Relaxed structures: amorphous Co56B26Si9Y9

A learned potential made each cell by melting and quenching, and DFT then relaxed it at 0 K.

A cell of the glass, with its volume free (B26Co55Si9Y9), relaxed in r2SCAN:
99
Lattice="10.3195 0 0 0 10.3195 0 0 0 10.3195" pbc="T T T"
Co 1.675 2.945 0.137
Co 7.985 7.014 0.069
Si 5.988 1.017 0.208
Co 1.369 8.214 0.18
Co 6.938 9.294 0.249
B 5.85 7.468 0.337
B 3.65 3.106 0.604
Y 7.937 4.129 0.569
B 5.064 4.128 0.74
Co 8.14 1.309 0.785
Y 2.126 0.291 0.956
Co 10.132 5.962 1.24
Si 10.232 2.106 1.329
B 0.723 4.128 1.392
B 3.056 8.217 1.354
Co 4.773 9.399 1.425
Co 5.854 5.751 1.638
Co 4.589 1.707 1.911
Y 9.415 8.995 1.882
B 6.637 1.941 2.04
B 8.306 6.428 1.956
Co 6.757 7.91 2.03
Co 3.604 4.556 2.143
Co 6.847 0.065 2.456
Co 5.89 3.578 2.641
Co 4.272 7.163 2.595
Co 1.669 7.671 2.639
Co 9.612 3.835 2.752
Co 1.365 5.16 2.956
Co 10.034 1.124 3.283
Co 7.6 4.973 3.323
B 5.491 8.859 3.288
Y 2.1 2.576 3.421
Co 3.49 9.412 3.4
B 7.925 7.159 3.458
Co 7.891 2.377 3.555
B 2.838 6.233 3.603
Co 9.707 6.403 3.555
B 6.135 6.908 3.61
B 8.182 0.258 3.969
Si 1.347 9.965 4.012
B 0.325 8.093 4.165
Co 7.26 8.845 4.299
B 1.249 6.583 4.359
Y 5.366 0.991 4.606
Y 4.656 4.749 4.746
B 8.94 7.719 4.922
B 9.156 1.346 5.044
Co 5.04 7.76 5.011
Co 9.634 9.611 4.994
Co 7.324 6.429 5.187
Co 2.718 7.897 5.166
Co 7.004 3.964 5.432
Y 9.754 4.273 5.479
Co 0.818 1.364 5.583
B 7.843 2.235 5.652
Co 2.267 5.598 5.71
B 2.643 1.9 5.975
Co 0.326 7.341 6.004
Co 2.849 10.237 6.028
Co 7.617 0.215 6.063
B 4.02 6.608 6.439
Si 6.729 8.404 6.446
Co 1.929 3.535 6.724
B 1.842 8.557 6.811
Co 9.368 1.837 7.051
Co 4.179 2.183 7.082
B 5.715 3.893 7.133
Co 6.117 5.921 7.067
Co 0.469 9.908 7.107
Co 6.725 2.205 7.19
Co 8.549 6.929 7.186
Co 4.404 8.606 7.181
Si 5.767 0.286 7.427
Co 3.972 4.856 7.534
Si 0.907 5.659 7.535
Co 2.641 7.021 7.781
B 3.73 0.37 7.914
Co 1.796 1.379 8.042
Co 7.729 4.217 7.952
B 4.517 6.651 8.265
Co 0.455 7.86 8.407
Si 0.113 3.435 8.528
Y 8.493 9.536 8.55
Co 2.482 9.338 8.561
Si 3.006 3.297 8.73
B 7.539 6.031 8.715
Co 6.271 7.776 8.667
Si 8.025 2.091 8.963
Co 9.562 5.598 8.973
Co 5.412 3.284 9.146
B 0.717 9.937 9.133
Co 4.971 9.734 9.268
Co 10.136 1.355 9.538
Co 3.935 1.481 9.647
Co 5.704 5.597 9.555
Co 3.978 7.789 9.928
B 9.964 7.225 10.082
Y 2.39 5.677 10.297

A cell of the glass, with its volume free (B26Co57Si9Y9), relaxed in r2SCAN:
101
Lattice="10.3488 0 0 0 10.3488 0 0 0 10.3488" pbc="T T T"
Si 3.653 1.239 0.082
Co 1.587 10.121 0.289
Co 0.051 3.006 0.355
B 7.085 7.812 0.477
Co 5.591 2.125 0.674
Si 9.296 5.243 0.766
B 5.04 5.504 0.91
Co 7.036 5.901 0.935
Co 2.238 7.819 1.101
Y 9.677 8.342 1.237
Co 4.976 7.436 1.326
Co 1.815 1.896 1.482
Y 6.66 10.139 1.557
Co 9.972 0.839 1.729
B 3.7 8.973 1.927
Y 8.011 2.835 1.981
Co 4.056 0.627 2.192
Y 1.499 5.277 2.208
Co 3.582 3.127 2.288
Co 5.531 4.147 2.35
B 0.236 2.729 2.404
B 4.188 5.705 2.41
Si 7.139 7.644 2.602
B 5.609 2.013 2.738
Co 1.917 9.829 2.659
Co 8.441 5.818 2.953
B 8.701 0.479 3.217
B 2.545 1.316 3.313
Co 3.205 7.321 3.267
B 10.298 10.032 3.378
Co 4.899 8.858 3.522
Co 9.852 4.207 3.562
Co 5.72 6.325 3.621
B 5.37 0.459 3.721
Si 1.032 8.192 3.835
Co 1.645 2.912 4.015
B 10.257 6.314 4.012
Co 9.144 7.966 3.97
Co 9.828 1.875 4.132
B 3.564 0.063 4.165
Co 7.118 1.106 4.291
Co 4.256 2.045 4.324
B 7.508 6.747 4.618
Co 6.934 8.889 4.638
B 0.765 4.95 4.793
Co 1.407 0.441 4.863
Y 3.548 4.821 4.888
Y 7.109 4.029 5.048
Co 9.128 10.091 5.039
Co 2.881 8.849 5.247
Co 1.575 6.673 5.329
B 9.957 3.598 5.447
Co 9.148 5.954 5.573
B 2.723 2.338 5.652
Co 5.076 10.268 5.652
B 7.378 0.097 5.999
Co 8.773 1.934 6.206
Y 5.273 7.145 6.253
Si 8.464 8.123 6.265
B 10.333 0.576 6.365
Co 0.911 2.289 6.422
Si 4.823 2.616 6.401
Co 0.495 8.845 6.415
Co 1.019 4.71 6.714
B 2.318 7.767 6.856
Co 2.868 0.736 6.951
Co 6.539 1.42 7.215
Co 9.039 4.172 7.247
Co 2.888 3.361 7.385
Co 6.589 9.208 7.39
B 4.811 0.462 7.545
B 4.421 4.662 7.637
Co 0.29 6.708 7.553
Co 8.764 10.302 7.553
Co 2.904 6.028 7.715
Co 6.268 3.929 7.846
Co 3.972 9.023 7.768
B 7.919 2.622 7.928
Co 0.746 0.131 8.209
B 1.081 3.333 8.176
Co 9.855 2.148 8.465
Co 4.573 2.23 8.623
Y 7.92 6.343 8.609
Co 1.829 8.395 8.696
Si 9.865 8.574 8.664
B 2.716 10.258 8.861
Co 1.926 1.83 9.15
Co 0.064 4.746 9.071
B 6.607 2.232 9.176
Co 5.118 5.812 9.204
Co 5.762 0.221 9.284
Co 5.697 8.155 9.373
Co 7.804 9.138 9.464
Co 8.235 3.696 9.63
Si 3.443 7.151 9.678
Co 8.279 1.107 9.846
Y 3.001 4.19 10.038
Co 0.89 6.614 9.981
B 0.153 1.06 10.128
Si 6.083 4.086 10.205
Co 3.881 9.33 10.317

A cell of the glass, with its volume free (B26Co55Si9Y9), relaxed in r2SCAN:
99
Lattice="10.3114 0 0 0 10.3114 0 0 0 10.3114" pbc="T T T"
Co 6.097 5.809 0.111
Co 8.243 1.35 0.27
Co 1.81 9.582 0.373
Si 5.589 0.332 0.72
Y 1.179 2.025 0.7
B 8.86 3.246 0.656
Co 5.255 8.276 1.094
Si 4.173 6.236 1.211
B 9.444 6.501 1.244
Y 1.36 5.222 1.268
Co 7.491 9.524 1.345
Co 9.898 10.192 1.255
B 7.756 6.088 1.37
Co 0.414 7.949 1.508
Y 4.712 3.356 1.634
Co 7.363 4.058 1.768
Co 3.675 10.017 1.855
Co 6.871 1.595 2.19
Co 2.691 7.921 2.186
B 8.527 0.542 2.435
Co 9.342 2.485 2.43
B 6.641 8.221 2.537
Co 6.343 6.233 2.65
Co 8.524 7.622 2.662
Co 1.556 9.955 2.808
B 9.971 9.15 3.045
Co 9.042 5.14 3.069
Co 5.729 9.962 3.052
B 10.145 0.767 3.203
B 0.385 3.958 3.319
Si 4.659 7.67 3.255
Si 3.454 1.238 3.412
Co 3.537 5.552 3.364
B 2.102 4.215 3.525
Co 1.38 2.235 3.612
Si 7.526 3.081 3.781
Co 3.757 3.387 4.192
B 8.145 6.589 4.261
Y 0.926 7.017 4.321
Co 8.315 0.952 4.4
Co 5.653 1.665 4.436
Co 6.519 7.991 4.549
Si 8.603 8.861 4.657
Co 9.599 3.114 4.784
Co 0.352 9.995 4.947
B 6.609 10.113 4.958
Y 6.059 5.045 5.251
Co 4.224 6.864 5.339
Y 3.866 9.448 5.342
Si 9.142 5.184 5.513
Co 3.259 1.676 5.714
Si 1.051 1.966 5.761
B 4.927 2.781 5.944
Co 7.383 2.644 6.067
B 7.625 0.589 6.215
Co 8.033 6.995 6.177
Y 2.718 4.489 6.444
B 5.875 7.457 6.404
B 1.509 8.627 6.415
Co 9.513 1.436 6.81
Co 6.65 9.205 6.79
Co 5.645 1.007 6.874
Co 1.618 0.131 7.032
Co 10.209 3.767 6.965
Co 2.685 7.157 6.955
Co 0.173 6.213 7.188
B 4.709 6.512 7.308
Y 9.302 8.885 7.463
Co 5.596 3.501 7.654
Co 7.912 4.794 7.679
Si 3.609 1.418 7.898
B 7.443 2.814 8.027
Co 1.385 2.256 8.099
Co 7.829 0.878 8.195
Co 6.704 7.033 8.211
B 5.759 5.351 8.32
B 8.734 6.497 8.441
Co 1.397 8.542 8.494
B 9.785 4.982 8.63
B 1.837 6.453 8.571
Y 4.233 8.859 8.687
Co 1.397 4.5 8.879
Co 3.758 5.652 8.948
B 2.055 0.244 8.955
Co 9.305 2.965 9.003
Co 0.004 0.444 9.104
Co 5.668 1.692 9.231
Co 3.412 3.25 9.293
Co 6.786 9.537 9.368
B 5.135 4.201 9.498
Co 0.15 6.738 9.607
Co 7.012 3.508 9.819
B 8.724 9.744 9.932
B 6.42 7.718 9.992
B 10.261 8.783 9.98
Co 3.534 0.927 10.156
Co 8.389 7.712 10.165
Co 8.741 5.11 10.282
Co 2.529 7.314 10.288

A cell of the glass, with its volume free (B26Co57Si9Y9), relaxed in r2SCAN:
101
Lattice="10.3361 0 0 0 10.3361 0 0 0 10.3361" pbc="T T T"
Y 0.391 3.108 0.189
B 6.757 5.036 0.259
B 6.682 7.332 0.402
Co 7.919 3.008 0.466
Co 5.355 3.598 0.54
Y 8.998 8.656 0.531
Si 2.58 0.191 0.615
B 3.635 5.084 0.6
Co 0.409 0.388 0.826
B 1.1 7.008 0.809
B 5.185 8.086 0.863
Co 3.222 7.062 0.982
Co 3.055 3.116 1.142
B 9.034 1.262 1.268
Co 7.973 6.199 1.482
Co 5.494 6.042 1.574
Co 1.489 5.317 1.696
B 3.985 1.374 1.895
B 10.087 6.511 1.915
Y 6.517 0.871 2.014
Co 9.399 4.51 2.047
Co 4.152 9.453 2.063
Co 6.924 4.025 2.228
Co 6.634 8.203 2.268
B 0.074 1.349 2.488
Co 2.106 1.178 2.663
Co 3.572 5.237 2.654
Y 1.344 8.733 2.755
Co 8.724 2.417 2.931
Co 9.059 10.222 2.937
Co 4.773 3.053 3.049
Co 0.804 3.2 2.952
B 3.604 7.407 2.952
B 2.77 3.325 3.076
B 6.846 6.395 3.159
Co 8.873 7.48 3.412
B 5.729 4.898 3.536
Co 0.217 5.64 3.734
Co 4.216 0.784 3.859
B 1.876 4.585 4.021
Co 8.04 5.031 4.002
Si 5.508 9.208 3.951
Co 5.093 6.779 4.067
B 8.037 1.167 4.409
Co 0.44 0.739 4.464
Co 6.911 2.885 4.536
Co 2.379 6.595 4.524
Co 7.636 9.329 4.504
B 2.375 0.232 4.623
B 9.816 9.098 4.552
Si 3.993 4.599 4.718
B 0.185 7.411 4.744
Co 3.534 8.748 4.732
Co 2.367 2.356 4.833
B 7.4 6.767 4.902
B 9.208 6.211 5.074
Y 9.811 3.368 5.397
Co 4.708 2.58 5.463
Co 6.307 0.708 5.593
Co 6.099 5.018 5.646
Co 8.854 7.981 5.941
Co 9.042 0.269 5.982
B 5.116 9.423 6.025
Co 2.221 4.645 6.094
Co 3.705 0.486 6.171
Si 4.108 6.631 6.189
Co 6.299 7.776 6.206
Co 0.368 6.019 6.366
Y 1.372 8.767 6.548
B 6.027 3.303 6.71
Co 8.118 5.841 6.719
Co 1.113 1.124 6.785
B 7.574 3.982 6.782
Si 2.897 2.546 7.109
Co 4.268 4.411 7.16
Co 7.504 2.022 7.29
Co 4.02 8.51 7.365
B 7.775 7.613 7.645
Co 0.901 3.554 7.723
Co 5.02 2.005 7.825
Si 9.62 1.853 7.89
Co 9.164 9.303 7.985
Co 9.722 7.08 8.19
Co 9.098 4.239 8.27
Si 3.567 0.191 8.391
Y 6.374 9.593 8.583
Co 6.634 4.064 8.661
B 2.78 8.27 8.745
Y 1.977 5.837 8.833
Y 5.093 6.428 8.933
Si 0.535 0.078 8.987
Co 2.173 1.741 9.174
Co 3.716 3.628 9.27
Co 7.759 6.419 9.314
Si 6.523 1.895 9.513
Co 8.658 0.905 9.676
Co 1.387 8.503 9.968
Co 3.945 9 10.014
Co 4.417 1.322 10.242
B 8.483 4.758 10.223
Co 9.989 5.986 10.262
